Relaxed structures from a DFT study of these cases:
- a Ga dangling bond (backed by three N) with added F near the interface of SiO2 on the polar faces of GaN
- a Ga dangling bond (backed by three N) near the interface of SiO2 on the polar faces of GaN

They can include metastable forms and reference structures, such as a clean host or a free molecule. Learned potentials proposed many of the starting structures, and made any amorphous part.

A periodic cell (FGa79H6N75O73Si33, charge +3, net moment 2 μB), relaxed in HSE06:
267
Lattice="11.4786 0 0 -0.4415 11.4701 0 0.483 -0.349 25.1699" pbc="T T T"
N 2.263 8.848 0.424
N 4.452 11.068 0.416
N 8.444 7.202 0.52
N 5.405 8.04 0.645
N 9.382 4.205 0.717
N 3.215 5.748 0.713
N 0.1 6.498 0.69
Ga 6.694 0.134 0.775
N 1.855 0.469 0.823
N 1.005 3.483 0.841
N 6.234 4.9 0.76
N 10.686 9.569 0.815
N 7.734 10.348 0.838
N 10.305 1.185 0.893
N 7.199 1.983 0.885
N 4.098 2.72 0.958
Ga 1.856 7.066 1.232
Ga 10.24 7.74 1.236
Ga 4.032 9.335 1.155
Ga 3.681 0.876 1.263
Ga 11.131 4.766 1.336
Ga 8.004 5.443 1.257
Ga 4.982 6.235 1.345
Ga 7.188 8.559 1.3
Ga 1.007 10.098 1.286
Ga 9.009 2.45 1.395
Ga 2.755 4.011 1.417
Ga 0.555 1.718 1.467
Ga 5.847 3.214 1.504
Ga 9.448 10.896 1.479
N 6.256 0.001 2.861
N 1.883 7.03 3.231
N 10.247 7.783 3.244
N 4.033 9.261 3.186
N 3.596 0.916 3.292
N 11.177 4.754 3.306
N 8.055 5.502 3.266
N 4.98 6.287 3.302
N 7.191 8.555 3.283
N 1.032 10.073 3.264
N 0.571 1.706 3.4
N 9.05 2.515 3.392
N 2.777 3.987 3.361
N 9.494 10.847 3.416
N 5.856 3.219 3.462
N 7.177 0.29 3.674
Ga 1.851 0.388 3.948
Ga 7.315 2.178 3.893
Ga 3.211 5.782 3.937
Ga 0.125 6.538 3.897
Ga 8.515 7.257 3.935
Ga 5.406 8.072 3.919
Ga 2.303 8.773 3.915
Ga 10.792 9.524 3.947
Ga 4.241 10.992 3.946
Ga 10.321 1.173 4.018
Ga 4.051 2.673 3.987
Ga 1.006 3.492 3.982
Ga 9.434 4.323 3.951
Ga 6.302 5.063 3.969
Ga 7.849 10.179 4.059
N 1.905 0.379 5.909
F 7.219 1.996 5.946
N 4.071 2.692 5.942
N 0.988 3.465 5.92
N 9.382 4.271 5.908
N 6.308 5.033 5.923
N 3.232 5.77 5.891
N 0.133 6.539 5.873
N 8.518 7.266 5.902
N 5.434 8.075 5.895
N 2.345 8.83 5.882
N 10.759 9.56 5.904
N 4.536 11.094 5.871
N 10.299 1.154 5.966
N 7.688 10.281 5.974
Ga 1.905 7.044 6.521
Ga 3.64 0.898 6.585
Ga 0.64 1.673 6.59
Ga 9.216 2.544 6.636
Ga 2.714 4.019 6.571
Ga 11.184 4.774 6.55
Ga 8.063 5.52 6.628
Ga 4.963 6.321 6.592
Ga 10.282 7.797 6.561
Ga 7.204 8.485 6.62
Ga 4.081 9.282 6.593
Ga 1.021 10.08 6.6
Ga 9.464 10.811 6.61
Ga 6.258 11.321 6.629
Ga 5.651 3.434 6.662
N 1.933 7.048 8.439
N 6.762 0.136 8.496
N 3.646 0.9 8.512
N 0.614 1.669 8.529
N 8.926 2.452 8.472
N 5.84 3.234 8.513
N 2.718 4.009 8.5
N 11.142 4.713 8.479
N 4.992 6.276 8.542
N 10.265 7.8 8.503
N 4.133 9.322 8.542
N 9.45 10.808 8.527
N 8.033 5.508 8.57
N 7.199 8.552 8.558
N 1.022 10.094 8.565
Ga 0.163 6.524 9.031
Ga 10.292 1.159 9.066
Ga 7.163 1.946 9.139
Ga 4.026 2.72 9.108
Ga 0.974 3.46 9.228
Ga 9.38 4.243 9.177
Ga 3.213 5.775 9.204
Ga 8.524 7.285 9.242
Ga 5.458 8.03 9.248
Ga 2.337 8.795 9.174
Ga 7.697 10.328 9.208
Ga 4.528 11.13 9.172
Ga 1.908 0.392 9.275
Ga 6.27 5.008 9.296
Ga 10.765 9.531 9.259
N 10.238 1.189 10.916
N 0.224 6.522 10.884
N 3.991 2.76 10.968
N 7.126 1.956 11.064
N 9.359 4.209 11.088
N 3.229 5.767 11.113
N 2.383 8.805 11.105
N 7.747 10.373 11.128
N 4.539 11.154 11.122
N 0.895 3.429 11.228
N 8.513 7.274 11.194
N 5.484 8.058 11.239
N 1.939 0.413 11.302
N 6.221 4.956 11.271
N 10.796 9.486 11.276
Ga 4.131 9.345 11.531
Ga 11.109 4.85 11.646
Ga 6.809 0.164 11.728
Ga 8.924 2.419 11.686
Ga 10.354 7.587 11.723
Ga 9.547 10.912 11.72
Ga 3.759 1.057 11.793
Ga 0.435 1.569 11.761
Ga 5.722 3.119 11.76
Ga 2.716 4.004 11.818
Ga 8.023 5.457 11.809
Ga 1.897 7.003 11.808
Ga 7.272 8.621 11.917
Ga 4.91 6.27 11.993
Ga 1.104 10.037 11.956
O 10.615 6.064 13.066
O 10.981 0.364 13.189
O 4.894 2.053 13.214
H 2.735 3.924 13.34
H 1.666 6.941 13.316
O 8.931 1.979 13.43
O 6.642 -0.178 13.45
O 8.194 5.305 13.581
O 7.41 8.945 13.693
O 1.509 9.784 13.68
O 4.802 6.395 13.796
Si 9.831 0.943 14.272
Si 9.608 5.584 14.28
Si 7.082 10.361 14.424
O 8.52 11.116 14.717
Si 4.967 2.433 14.837
O 6.071 3.636 14.889
O 3.158 8.07 14.921
O 10.168 4.247 14.953
Si 2.403 9.497 14.981
O 3.575 10.628 14.989
Si 3.934 6.671 15.14
O 3.511 2.917 15.326
O 2.825 5.478 15.302
O 9.633 6.828 15.303
O 10.586 1.692 15.472
O 5.438 1.2 15.744
O 0.992 3.498 15.692
O 6.127 10.259 15.732
Si 2.498 4.027 15.938
Si 10.906 3.213 15.954
Si 4.755 11.085 16.008
O 7.394 5.828 16.051
Si 6.79 4.306 16.191
O 1.54 9.581 16.324
O 4.794 6.774 16.542
Si 8.531 6.937 16.473
O 7.91 3.283 16.726
O 8.202 8.513 16.688
O 10.509 9.861 16.88
O 5.63 4.44 17.314
O 10.355 3.356 17.481
O 2.638 4.136 17.516
Si 0.503 9.606 17.534
Si 9.036 9.638 17.521
O 4.256 10.828 17.518
O 8.126 10.96 17.714
Si 5.282 5.932 17.866
O 9.129 6.459 17.894
Si 8.83 3.194 18.068
O 0.565 8.195 18.344
O 0.904 10.82 18.546
O 6.615 6.422 18.697
O 8.598 1.81 18.848
Si 2.759 4.881 18.922
O 4.076 5.829 18.928
Si 8.031 0.312 19.019
O 9.4 9.189 19.041
Si 4.902 -0.171 19.052
O 8.364 4.35 19.113
Si 8.141 5.955 19.078
O 6.443 0.27 19.185
O 1.475 5.815 19.219
O 4.012 1.155 19.341
Si 1.01 7.305 19.62
O 2.906 3.667 19.954
O 4.047 10.038 20.021
Si 1.199 -0.122 20.073
O 1.646 1.415 20.306
Si 3.122 2.118 20.298
O 2.273 8.036 20.324
Si 9.45 10.098 20.382
O 8.17 11.077 20.371
O 8.601 6.605 20.479
O 10.714 11.09 20.532
O 11.242 7.131 20.666
Si 2.879 9.393 20.942
O 1.703 10.488 21.063
Si 9.777 7.358 21.289
O 9.479 8.938 21.502
O 3.926 2.259 21.702
O 5.38 0.13 22.221
O 3.266 9.025 22.513
Si 4.822 1.52 22.788
O 9.684 6.735 22.828
O 5.808 8.863 23.23
O 4.918 4.502 23.499
O 1.128 7.638 23.474
O 6.017 2.265 23.615
O 11.079 4.547 23.553
O 2.316 5.032 23.577
Ga 5.425 10.554 23.553
O 1.098 1.203 23.731
O 9.703 2.223 23.687
O 8.375 4.46 23.682
O 6.969 6.503 23.66
O 4.256 6.926 23.806
O 8.3 8.576 23.839
Si 2.258 8.713 23.762
O 9.824 10.684 23.757
O 3.696 0.978 23.916
Ga 6.597 4.047 23.935
Ga 0.749 5.898 23.874
Si 8.532 6.982 23.925
O 1.559 10.188 23.888
Si 5.742 7.526 24.029
O 7.19 11.11 23.968
Ga 10.836 0.894 24.057
Si 9.791 3.774 24.056
Si 3.763 5.394 24.076
Si 2.283 0.27 24.222
Si 8.43 10.1 24.221
H 7.703 1.794 25.039
H 1.501 3.09 24.988
H 11.131 9.328 24.968
H 4.698 2.414 25.113

A periodic cell (FGa79H6N75O73Si33, charge +3, net moment 2 μB), relaxed in HSE06:
267
Lattice="11.4786 0 0 -0.4415 11.4701 0 0.483 -0.349 25.1699" pbc="T T T"
N 2.31 8.861 0.44
N 8.466 7.179 0.489
N 4.546 11.103 0.516
N 9.381 4.186 0.725
N 3.215 5.749 0.714
N 0.118 6.49 0.701
N 5.414 8.036 0.658
Ga 6.821 0.092 0.816
N 1.885 0.473 0.84
N 0.999 3.478 0.844
N 6.234 4.91 0.752
N 10.735 9.556 0.809
N 7.819 10.266 0.769
N 10.304 1.174 0.888
N 7.182 1.976 0.907
N 4.087 2.733 0.967
Ga 1.872 7.079 1.238
Ga 10.255 7.734 1.226
Ga 4.075 9.362 1.191
Ga 3.711 0.888 1.304
Ga 11.127 4.759 1.339
Ga 8.008 5.434 1.251
Ga 7.215 8.513 1.282
Ga 1.042 10.099 1.296
Ga 8.993 2.431 1.396
Ga 2.742 4.019 1.424
Ga 4.978 6.238 1.351
Ga 0.556 1.711 1.466
Ga 5.83 3.234 1.505
Ga 9.484 10.871 1.46
N 6.634 11.251 2.93
N 1.89 7.064 3.238
N 10.252 7.777 3.236
N 4.091 9.365 3.226
N 3.593 0.943 3.32
N 11.146 4.744 3.311
N 8.048 5.473 3.261
N 4.95 6.325 3.304
N 7.208 8.448 3.257
N 1.04 10.083 3.274
N 0.537 1.703 3.403
N 8.957 2.453 3.405
N 2.737 4.008 3.367
N 9.489 10.826 3.4
N 5.787 3.326 3.455
N 6.434 0.503 3.739
Ga 7.196 2.235 3.903
Ga 9.404 4.28 3.949
Ga 3.194 5.798 3.945
Ga 0.126 6.536 3.892
Ga 8.537 7.211 3.935
Ga 5.406 8.094 3.924
Ga 2.335 8.81 3.924
Ga 10.799 9.517 3.945
Ga 1.839 0.402 3.955
Ga 10.282 1.153 4.016
Ga 4.018 2.713 4
Ga 0.978 3.49 3.987
Ga 6.278 5.118 3.975
Ga 7.843 10.094 3.965
Ga 4.261 11.081 4.062
N 1.876 0.39 5.917
N 0.965 3.467 5.924
N 9.357 4.269 5.905
N 6.287 5.053 5.929
N 3.213 5.777 5.899
N 0.114 6.539 5.87
N 8.503 7.272 5.9
N 5.411 8.089 5.901
N 2.323 8.835 5.891
N 10.735 9.564 5.9
N 7.634 10.313 5.884
N 10.268 1.157 5.961
F 7.177 2.035 5.959
N 4.045 2.703 5.956
N 4.464 11.09 5.982
Ga 11.158 4.775 6.547
Ga 1.883 7.05 6.523
Ga 3.594 0.921 6.627
Ga 0.606 1.677 6.591
Ga 9.181 2.543 6.632
Ga 2.688 4.029 6.58
Ga 8.043 5.527 6.63
Ga 4.943 6.334 6.601
Ga 10.266 7.8 6.559
Ga 7.184 8.503 6.598
Ga 4.048 9.277 6.629
Ga 0.997 10.088 6.604
Ga 9.42 10.813 6.578
Ga 6.222 11.325 6.632
Ga 5.625 3.452 6.671
N 1.91 7.054 8.442
N 6.742 0.14 8.498
N 3.614 0.915 8.545
N 0.585 1.673 8.531
N 8.9 2.457 8.47
N 5.814 3.243 8.522
N 2.692 4.018 8.508
N 11.118 4.718 8.477
N 4.971 6.283 8.549
N 10.246 7.804 8.499
N 7.179 8.563 8.541
N 9.417 10.81 8.502
N 8.012 5.514 8.57
N 4.107 9.32 8.572
N 0.999 10.101 8.568
Ga 0.141 6.528 9.029
Ga 10.263 1.159 9.058
Ga 7.139 1.952 9.141
Ga 4.001 2.735 9.125
Ga 0.947 3.464 9.229
Ga 9.358 4.246 9.175
Ga 3.19 5.784 9.211
Ga 8.503 7.293 9.234
Ga 2.309 8.798 9.186
Ga 7.674 10.334 9.207
Ga 4.504 11.136 9.178
Ga 1.878 0.399 9.288
Ga 6.249 5.014 9.3
Ga 5.442 8.036 9.253
Ga 10.738 9.539 9.251
N 10.215 1.188 10.91
N 0.205 6.526 10.882
N 3.969 2.772 10.984
N 7.105 1.96 11.066
N 9.338 4.212 11.085
N 3.209 5.773 11.12
N 2.359 8.809 11.115
N 7.726 10.376 11.126
N 4.519 11.159 11.129
N 0.873 3.432 11.228
N 8.492 7.278 11.188
N 5.467 8.062 11.244
N 1.916 0.419 11.31
N 6.203 4.961 11.274
N 10.774 9.491 11.271
Ga 4.109 9.348 11.531
Ga 11.088 4.853 11.642
Ga 6.788 0.168 11.73
Ga 8.904 2.421 11.683
Ga 10.333 7.592 11.716
Ga 9.525 10.915 11.718
Ga 3.739 1.063 11.798
Ga 0.411 1.573 11.762
Ga 5.704 3.125 11.767
Ga 2.691 4.011 11.827
Ga 8.005 5.462 11.807
Ga 1.874 7.007 11.815
Ga 7.254 8.625 11.917
Ga 4.893 6.274 11.997
Ga 1.081 10.043 11.961
O 10.597 6.066 13.06
O 10.966 0.369 13.184
O 4.884 2.051 13.217
H 2.697 3.934 13.35
H 1.638 6.938 13.323
O 8.921 1.986 13.429
O 6.638 -0.173 13.454
O 8.181 5.303 13.579
O 7.405 8.95 13.692
O 1.497 9.791 13.684
O 4.793 6.384 13.801
Si 9.82 0.949 14.27
Si 9.596 5.585 14.276
Si 7.077 10.364 14.424
O 8.514 11.121 14.718
Si 4.961 2.432 14.839
O 6.067 3.634 14.886
O 3.155 8.071 14.909
O 10.161 4.251 14.952
Si 2.401 9.498 14.976
O 3.575 10.628 14.982
Si 3.928 6.671 15.143
O 3.504 2.918 15.323
O 2.819 5.482 15.32
O 9.625 6.832 15.294
O 10.581 1.698 15.468
O 5.431 1.201 15.748
O 0.985 3.505 15.696
O 6.124 10.26 15.734
Si 2.494 4.025 15.945
Si 10.899 3.218 15.953
O 7.388 5.83 16.045
Si 4.751 11.085 16.006
Si 6.786 4.308 16.185
O 1.548 9.58 16.324
O 4.79 6.782 16.543
Si 8.525 6.94 16.467
O 7.905 3.283 16.724
O 8.201 8.517 16.682
O 10.515 9.862 16.869
O 5.626 4.443 17.307
O 10.348 3.358 17.48
O 2.645 4.112 17.523
Si 0.506 9.602 17.529
Si 9.042 9.641 17.511
O 4.251 10.824 17.516
O 8.135 10.964 17.707
Si 5.28 5.935 17.863
O 9.127 6.457 17.884
Si 8.824 3.194 18.066
O 0.566 8.186 18.331
O 0.911 10.813 18.544
O 6.613 6.426 18.69
O 8.594 1.811 18.848
Si 2.766 4.868 18.924
O 4.077 5.823 18.926
Si 4.906 -0.175 19.048
Si 8.036 0.308 19.014
O 9.41 9.19 19.028
O 8.357 4.351 19.11
Si 8.139 5.957 19.069
O 6.449 0.259 19.179
O 1.479 5.803 19.206
O 4.025 1.157 19.338
Si 1.018 7.295 19.603
O 2.918 3.663 19.967
O 4.05 10.039 20.022
Si 1.208 -0.129 20.071
O 1.663 1.405 20.313
Si 3.136 2.112 20.303
O 2.284 8.027 20.301
Si 9.463 10.097 20.371
O 8.177 11.069 20.364
O 8.603 6.612 20.465
O 10.718 11.098 20.521
O 11.255 7.117 20.652
Si 2.882 9.381 20.935
O 1.7 10.469 21.061
Si 9.791 7.35 21.272
O 9.508 8.933 21.484
O 3.946 2.242 21.707
O 5.418 0.127 22.25
O 3.272 8.998 22.497
Si 4.849 1.521 22.797
O 9.698 6.707 22.801
O 5.789 8.889 23.29
O 4.917 4.492 23.5
O 1.145 7.643 23.51
O 6.045 2.273 23.618
O 11.092 4.542 23.576
O 2.323 5.029 23.57
Ga 5.499 10.598 23.603
O 9.719 2.217 23.681
O 8.39 4.471 23.687
O 6.96 6.497 23.656
O 9.88 10.664 23.718
O 1.122 1.2 23.754
O 4.261 6.922 23.808
O 8.312 8.545 23.76
Si 2.291 8.711 23.767
O 3.731 0.974 23.932
Ga 6.604 4.062 23.935
Ga 0.763 5.897 23.885
Si 8.54 6.951 23.894
O 1.605 10.191 23.898
Ga 10.851 0.884 24.048
Si 5.742 7.529 24.046
O 7.267 11.11 23.977
Si 9.801 3.766 24.063
Si 3.766 5.39 24.076
Si 2.315 0.272 24.24
Si 8.491 10.057 24.176
H 1.494 3.085 24.991
H 11.187 9.312 24.962
H 7.644 1.776 25.059
H 4.669 2.417 25.121

A periodic cell (FGa79H6N75O73Si33, charge +2, net moment 1 μB), relaxed in HSE06:
267
Lattice="11.4786 0 0 -0.4415 11.4701 0 0.483 -0.349 25.1699" pbc="T T T"
N 2.295 8.847 0.42
N 8.464 7.202 0.495
N 4.591 11.107 0.633
N 9.388 4.203 0.685
N 6.249 4.902 0.723
N 3.221 5.732 0.697
N 0.116 6.488 0.686
N 5.409 8.013 0.67
N 1.01 3.468 0.841
N 10.709 9.564 0.824
N 1.892 0.459 0.851
N 10.317 1.184 0.911
N 7.718 10.336 0.894
N 7.191 1.921 1.023
N 4.101 2.72 0.969
Ga 8.015 5.44 1.235
Ga 1.875 7.061 1.228
Ga 10.257 7.735 1.231
Ga 4.053 9.328 1.183
Ga 3.714 0.88 1.339
Ga 11.138 4.756 1.327
Ga 4.984 6.217 1.34
Ga 7.197 8.513 1.299
Ga 1.03 10.085 1.296
Ga 6.748 0.078 1.386
Ga 9.017 2.458 1.387
Ga 2.757 4.004 1.421
Ga 0.57 1.704 1.485
Ga 5.847 3.234 1.492
Ga 9.462 10.885 1.486
N 8.066 5.475 3.247
N 1.889 7.027 3.222
N 10.254 7.777 3.235
N 4.028 9.247 3.185
N 3.683 0.889 3.333
N 11.195 4.752 3.293
N 4.951 6.287 3.288
N 7.189 8.427 3.253
N 1.021 10.071 3.27
N 0.576 1.677 3.414
N 9.066 2.532 3.367
N 5.821 3.329 3.429
N 2.771 3.968 3.363
N 9.41 10.838 3.417
N 6.233 11.263 3.434
Ga 7.314 2.369 3.892
Ga 9.462 4.328 3.949
Ga 3.201 5.768 3.936
Ga 0.136 6.539 3.889
Ga 8.535 7.218 3.932
Ga 5.39 8.054 3.911
Ga 2.302 8.773 3.92
Ga 10.759 9.536 3.94
Ga 1.893 0.377 3.955
Ga 10.292 1.158 4.014
Ga 4.076 2.678 3.999
Ga 1.005 3.474 3.983
Ga 6.293 5.121 3.971
Ga 7.74 10.094 3.992
Ga 4.349 10.945 3.982
N 6.902 0.684 4.443
N 1.889 0.378 5.909
N 4.083 2.689 5.949
N 0.986 3.457 5.919
N 9.412 4.293 5.902
N 6.297 5.079 5.921
N 3.222 5.758 5.889
N 0.133 6.537 5.864
N 8.524 7.245 5.894
N 5.415 8.066 5.885
N 2.322 8.806 5.882
N 10.754 9.557 5.891
N 7.693 10.192 5.922
N 4.437 11.017 5.919
N 10.272 1.154 5.958
F 7.281 2.417 6.074
Ga 6.262 11.375 6.385
Ga 11.192 4.778 6.545
Ga 1.896 7.033 6.517
Ga 10.277 7.794 6.544
Ga 3.632 0.885 6.576
Ga 0.619 1.663 6.575
Ga 9.214 2.568 6.632
Ga 2.716 4.004 6.565
Ga 8.065 5.516 6.619
Ga 4.951 6.326 6.588
Ga 7.193 8.464 6.598
Ga 4.059 9.257 6.603
Ga 1.014 10.073 6.584
Ga 9.426 10.794 6.562
Ga 5.663 3.463 6.661
N 6.768 0.164 8.349
N 1.928 7.045 8.438
N 3.636 0.907 8.505
N 0.609 1.668 8.519
N 8.942 2.466 8.474
N 5.825 3.254 8.52
N 2.71 4.01 8.495
N 11.143 4.718 8.477
N 4.982 6.274 8.54
N 10.262 7.798 8.49
N 7.19 8.544 8.54
N 9.441 10.809 8.49
N 8.029 5.507 8.565
N 4.123 9.309 8.553
N 1.015 10.092 8.553
Ga 10.285 1.155 9.039
Ga 0.159 6.527 9.023
Ga 7.159 1.944 9.081
Ga 4.023 2.725 9.093
Ga 7.667 10.349 9.124
Ga 4.556 11.139 9.086
Ga 0.969 3.458 9.214
Ga 9.38 4.247 9.17
Ga 3.207 5.774 9.198
Ga 8.518 7.288 9.222
Ga 5.455 8.025 9.233
Ga 2.327 8.795 9.165
Ga 10.75 9.537 9.229
Ga 1.906 0.39 9.253
Ga 6.264 5.011 9.29
N 10.235 1.187 10.893
N 0.221 6.526 10.879
N 7.122 1.956 11.022
N 3.981 2.766 10.957
N 9.356 4.215 11.084
N 3.224 5.768 11.111
N 2.375 8.808 11.101
N 7.732 10.378 11.065
N 4.545 11.163 11.06
N 0.89 3.429 11.22
N 8.509 7.275 11.178
N 5.478 8.057 11.228
N 1.933 0.41 11.288
N 6.216 4.961 11.271
N 10.786 9.49 11.254
Ga 4.131 9.357 11.473
Ga 11.106 4.852 11.635
Ga 6.803 0.166 11.678
Ga 3.758 1.051 11.744
Ga 0.429 1.567 11.739
Ga 8.916 2.417 11.651
Ga 5.721 3.117 11.729
Ga 10.347 7.595 11.701
Ga 9.53 10.912 11.676
Ga 2.71 4.003 11.81
Ga 8.019 5.461 11.799
Ga 1.894 7.006 11.801
Ga 7.268 8.632 11.872
Ga 1.093 10.038 11.941
Ga 4.905 6.275 11.988
O 10.613 6.069 13.059
O 10.965 0.36 13.168
O 4.896 2.055 13.195
H 2.722 3.929 13.334
H 1.666 6.936 13.31
O 6.639 -0.173 13.406
O 8.927 1.993 13.404
O 8.189 5.314 13.575
O 7.428 8.964 13.65
O 1.478 9.771 13.673
O 4.785 6.399 13.797
Si 9.82 0.95 14.243
Si 9.605 5.592 14.267
Si 7.077 10.371 14.383
O 8.501 11.136 14.706
Si 4.964 2.429 14.813
O 6.063 3.636 14.879
O 10.166 4.258 14.949
O 3.133 8.065 14.932
Si 2.382 9.494 14.966
O 3.558 10.623 14.964
Si 3.92 6.67 15.14
O 3.51 2.91 15.319
O 2.821 5.471 15.318
O 9.623 6.833 15.296
O 10.576 1.697 15.449
O 5.433 1.192 15.718
O 0.988 3.492 15.688
O 6.114 10.25 15.686
Si 10.899 3.213 15.939
Si 2.496 4.014 15.939
O 7.376 5.836 16.041
Si 4.747 11.077 15.975
Si 6.779 4.312 16.176
O 1.526 9.594 16.314
O 4.782 6.776 16.544
Si 8.517 6.941 16.461
O 7.905 3.295 16.711
O 8.183 8.515 16.68
O 10.491 9.862 16.858
O 5.621 4.439 17.303
O 10.349 3.352 17.468
O 2.632 4.105 17.52
Si 0.481 9.594 17.516
Si 9.019 9.644 17.504
O 4.259 10.814 17.489
O 8.106 10.964 17.694
Si 5.27 5.927 17.862
O 9.115 6.461 17.881
Si 8.823 3.199 18.052
O 0.533 8.165 18.298
O 0.88 10.794 18.546
O 6.601 6.417 18.694
O 8.583 1.814 18.826
Si 2.749 4.859 18.924
O 4.063 5.812 18.923
Si 4.89 -0.177 19.023
Si 8.015 0.316 18.999
O 9.393 9.205 19.024
O 8.36 4.353 19.102
Si 8.132 5.958 19.069
O 6.428 0.275 19.166
O 1.46 5.795 19.208
O 3.998 1.152 19.295
Si 0.994 7.295 19.584
O 2.908 3.651 19.966
O 4.034 10.044 20.001
Si 1.191 -0.139 20.072
O 2.268 8.039 20.244
O 1.649 1.396 20.297
Si 3.126 2.095 20.289
O 8.158 11.088 20.349
Si 9.436 10.11 20.371
O 8.597 6.614 20.464
O 10.702 11.098 20.531
O 11.233 7.143 20.644
Si 2.873 9.373 20.92
O 1.691 10.463 21.053
Si 9.77 7.371 21.277
O 9.464 8.95 21.485
O 3.951 2.189 21.682
O 5.389 0.064 22.332
O 3.249 8.943 22.458
Si 4.835 1.484 22.804
O 9.67 6.768 22.816
O 5.734 8.966 23.411
O 4.935 4.496 23.472
O 11.071 4.575 23.523
O 1.126 7.644 23.497
O 6.025 2.248 23.617
O 8.372 4.42 23.628
O 2.333 5.037 23.551
O 6.978 6.563 23.638
O 9.764 2.216 23.66
Si 2.289 8.698 23.75
O 1.128 1.188 23.756
O 4.275 6.919 23.797
Ga 5.603 10.701 23.765
O 7.777 -0.227 23.923
Ga 6.609 4.017 23.918
Ga 0.765 5.895 23.876
Si 8.532 7.049 23.918
O 8.297 8.637 23.862
O 1.631 10.19 23.885
O 9.899 10.641 23.87
O 3.716 1 23.957
Si 9.797 3.77 24.023
Ga 10.863 0.88 24.08
Si 3.782 5.386 24.059
Si 5.74 7.557 24.063
Si 2.319 0.266 24.253
Si 8.437 10.162 24.283
H 1.507 3.057 24.989
H 11.137 9.339 24.979
H 4.675 2.383 25.123
H 7.628 1.506 25.164
